Relaxed structures from a DFT study of C on O's site next to Cl on O's site in ZrO2 (P21/c); on the O site with 4 Zr at 2.15 to 2.27 Å and the O site with 3 Zr at 2.05 to 2.16 Å

They can include metastable forms, forms that only their symmetry keeps from distorting, and reference structures, such as a clean host or a free molecule. Many lattices were held, and may come from another functional. Learned potentials proposed many of the starting structures, and made any amorphous part.

A supercell with the defect (1 C, 1 Cl, 94 O and 48 Zr atoms, charge -1), relaxed in r2SCAN:
144
Lattice="-4.2917 -10.4497 -5.2508 4.2917 -10.4497 5.2508 -11.1685 5.2249 5.2802" pbc="T T T"
Zr -3.368 -10.272 -3.716
O -4.953 -9.13 -2.758
O -4.532 -11.784 -2.471
O -4.481 -6.587 -2.499
O -2.584 -14.734 -1.862
O -2.609 -9.523 -1.851
O -7.788 -9.557 -1.83
O -2.647 -4.351 -1.826
Zr -6.099 -10.641 -1.509
Zr -6.061 -5.46 -1.51
Zr -3.801 -13.252 -1.113
Zr -3.836 -8.079 -1.101
Zr -9.056 -7.966 -1.045
O -2.103 -17.387 -0.803
O -7.272 -12.147 -0.774
O -7.235 -6.958 -0.801
O -2.13 -6.965 -0.769
O -2.14 -12.096 -0.694
Cl -12.928 -6.268 -0.561
O -5.353 -14.39 -0.153
O -0.207 -19.654 -0.136
O -0.242 -14.4 -0.11
O -5.387 -9.181 -0.109
O -0.229 -9.168 -0.11
O -5.423 -3.961 -0.103
O -0.345 -4.014 -0.124
O -10.581 -9.248 -0.049
O -4.927 -11.717 0.149
C -10.188 -6.485 0.053
O -4.912 -6.507 0.132
O 0.065 -1.325 0.168
O -3.007 -13.959 0.769
O -8.179 -8.778 0.8
O -3.032 -8.767 0.794
O -13.32 -3.558 0.793
O -8.181 -3.504 0.795
O -3.092 -3.53 0.783
Zr -1.312 -18.089 1.096
Zr -6.483 -12.827 1.095
Zr -1.331 -12.822 1.131
Zr -6.509 -7.618 1.112
Zr -1.332 -7.621 1.111
Zr -11.623 -2.392 1.115
Zr -6.496 -2.382 1.137
Zr -1.417 -2.399 1.15
Zr -11.579 -7.626 1.209
Zr -4.175 -15.458 1.46
Zr 0.888 -15.464 1.525
Zr -9.389 -10.241 1.538
Zr -4.247 -10.225 1.545
Zr 0.904 -10.221 1.523
Zr -9.436 -5.036 1.48
Zr -4.272 -5.019 1.529
Zr 0.922 -5.006 1.512
Zr -4.267 0.257 1.568
O -2.479 -16.561 1.803
O -2.546 -6.139 1.836
O -2.587 -0.908 1.848
O -7.701 -11.392 1.873
O -2.559 -11.368 1.897
O -7.678 -6.121 1.854
O -7.712 -0.893 1.873
O -12.936 -6.264 2.064
O -5.696 -14.28 2.448
O -0.671 -14.333 2.515
O -5.813 -9.096 2.521
O -0.67 -9.101 2.522
O -10.993 -3.905 2.512
O -5.82 -3.875 2.531
O -0.65 -3.885 2.492
O -5.867 1.378 2.545
O -5.244 -16.982 2.622
O -10.941 -9.133 2.572
O -0.188 -6.564 2.73
O -10.505 -11.805 2.771
O -5.348 -11.76 2.771
O -0.205 -11.777 2.763
O -10.501 -6.572 2.825
O -5.346 -6.552 2.766
O -10.507 -1.358 2.759
O -5.373 -1.319 2.774
O -8.478 -14.507 3.254
O -3.449 -14.766 3.408
O -8.604 -9.523 3.426
O -3.462 -9.513 3.432
O 1.668 -9.548 3.424
O -3.451 -4.29 3.376
O -8.642 0.991 3.417
O -8.627 -4.318 3.466
Zr -6.671 -15.738 3.643
Zr -6.935 -5.434 3.748
Zr -1.758 -5.426 3.711
Zr -12.132 -0.293 3.741
Zr -12.063 -10.673 3.762
Zr -6.912 -10.657 3.76
Zr -1.751 -10.642 3.756
Zr -12.074 -5.45 3.784
Zr -6.928 -0.206 3.769
Zr -4.681 -2.836 4.147
Zr -9.793 -13.289 4.161
Zr 0.441 -13.293 4.152
Zr -4.61 -13.233 4.152
Zr -9.827 -8.071 4.19
Zr -4.679 -8.035 4.163
Zr 0.475 -8.043 4.151
Zr -9.827 -2.844 4.16
Zr -10.06 2.242 4.152
O 2.128 -12.181 4.443
O -8.151 -12.073 4.539
O -2.956 -12.108 4.507
O -8.125 -6.929 4.492
O -2.986 -6.882 4.492
O -8.137 -1.684 4.498
O -6.221 -14.244 5.092
O -1.098 -9.152 5.155
O -6.253 -9.144 5.151
O -6.242 -3.943 5.157
O -0.612 -6.482 5.319
O -10.937 -11.721 5.399
O -5.762 -11.667 5.388
O -0.632 -11.708 5.398
O -10.931 -6.496 5.424
O -5.777 -6.48 5.399
O -10.936 -1.281 5.389
O -5.765 -1.305 5.399
O -3.898 -8.738 6.041
O 1.251 -8.732 6.043
O -3.837 -3.595 5.951
O -9.093 1.68 5.962
O -9.062 -8.756 6.076
O -9.06 -3.507 6.08
Zr -7.361 -7.606 6.365
Zr -2.19 -7.593 6.359
Zr -7.344 -2.402 6.385
Zr -5.103 -10.211 6.778
Zr -5.072 -4.975 6.796
O -8.596 -11.4 7.132
O -8.582 -6.125 7.103
O -8.546 -0.903 7.118
O -3.412 -6.18 7.189
O -6.75 -9.174 7.763
O -6.666 -3.925 7.78
O -6.291 -6.633 8.015
Zr -7.821 -5.466 9.02
